Relaxed point defects in Ta3Ru5B2 (P4/mbm)

Each is one defect in a periodic cell, named by the atoms that it adds and removes. Nearby atoms may have rearranged, and its site needn't be the most stable one. Unless it was free, the lattice is the bulk crystal's, which may come from another functional.

One interstitial O atom (B16ORu40Ta24), relaxed in PBEsol with the lattice free:
81
Lattice="9.4158 0.0273 5.9604 0.0273 9.3684 5.9604 -0.0273 -9.3684 5.9604" pbc="T T T"
B 3.538 -1.147 2.981
Ru -0.005 -4.7 4.464
Ru 4.039 -2.642 4.472
Ru 2.051 -0.672 4.475
Ru 4.703 -0.01 4.465
Ru 0.701 2.04 4.478
Ru 2.686 4.026 4.45
Ru 0.023 4.669 4.463
Ta 3.097 1.657 5.921
B 1.217 3.582 5.935
B 1.141 -5.833 5.951
Ta 1.656 -3.033 5.96
Ta 6.372 -1.655 5.987
B 3.563 -1.141 5.956
Ta 0.006 -0.014 5.971
B 5.857 1.13 5.952
Ta 1.689 6.331 5.951
Ru 0.654 -7.334 7.444
Ru 2.642 -5.341 7.444
Ru 0.002 -4.696 7.444
Ru 6.784 -4.047 7.444
Ru 4.048 -2.643 7.444
Ru 8.741 -2.037 7.444
Ru 2.066 -0.688 7.444
Ru 4.705 0.001 7.444
Ru 7.357 0.656 7.444
Ru 0.975 2.072 7.444
Ru 5.39 2.636 7.444
Ru 2.743 4.074 7.444
Ru 0.082 4.676 7.444
Ru 4.063 6.729 7.444
Ru 2.051 8.671 7.444
B 5.775 -8.241 8.946
Ta 3.018 -7.723 8.897
B 1.141 -5.833 8.936
Ta 4.705 -4.683 8.928
B 8.293 -3.536 8.926
Ta 1.656 -3.033 8.928
Ta 6.372 -1.655 8.9
B 3.563 -1.141 8.931
Ta 0.006 -0.014 8.916
Ta 9.411 0.028 8.946
B 5.857 1.13 8.935
Ta 7.773 3.04 8.86
Ta 4.746 4.695 8.938
Ta 1.689 6.331 8.936
Ta 7.689 -6.279 9.048
Ta 3.097 1.657 8.966
B 1.217 3.582 8.953
Ta 6.38 7.706 8.962
Ru 7.32 -8.709 10.412
Ru 5.368 -6.727 10.422
Ru 6.771 -4.015 10.415
Ru 4.039 -2.642 10.415
Ru 8.744 -2.027 10.432
Ru 2.051 -0.672 10.412
Ru 4.703 -0.01 10.422
Ru 7.347 0.659 10.435
Ru 0.701 2.04 10.41
Ru 5.396 2.641 10.425
Ru 2.686 4.026 10.437
Ru 6.799 5.354 10.432
Ru 8.772 7.341 10.415
Ta 7.716 3.09 11.799
Ta 4.719 -4.674 11.909
B 8.276 -3.537 11.913
Ta 6.352 -1.663 11.885
B 3.538 -1.147 11.907
B 5.802 1.128 11.902
Ta 4.732 4.686 11.919
B 8.32 5.832 11.921
Ta 7.746 -6.328 11.987
Ta 3.046 1.645 11.951
Ru 6.769 -4.003 13.404
Ru 8.757 -2.046 13.404
Ru 4.629 -0.023 13.404
Ru 7.193 0.441 13.404
O 8.377 2.067 13.404
Ru 5.356 2.61 13.404
B 8.276 -3.537 14.895
Ta 9.411 0.028 17.862
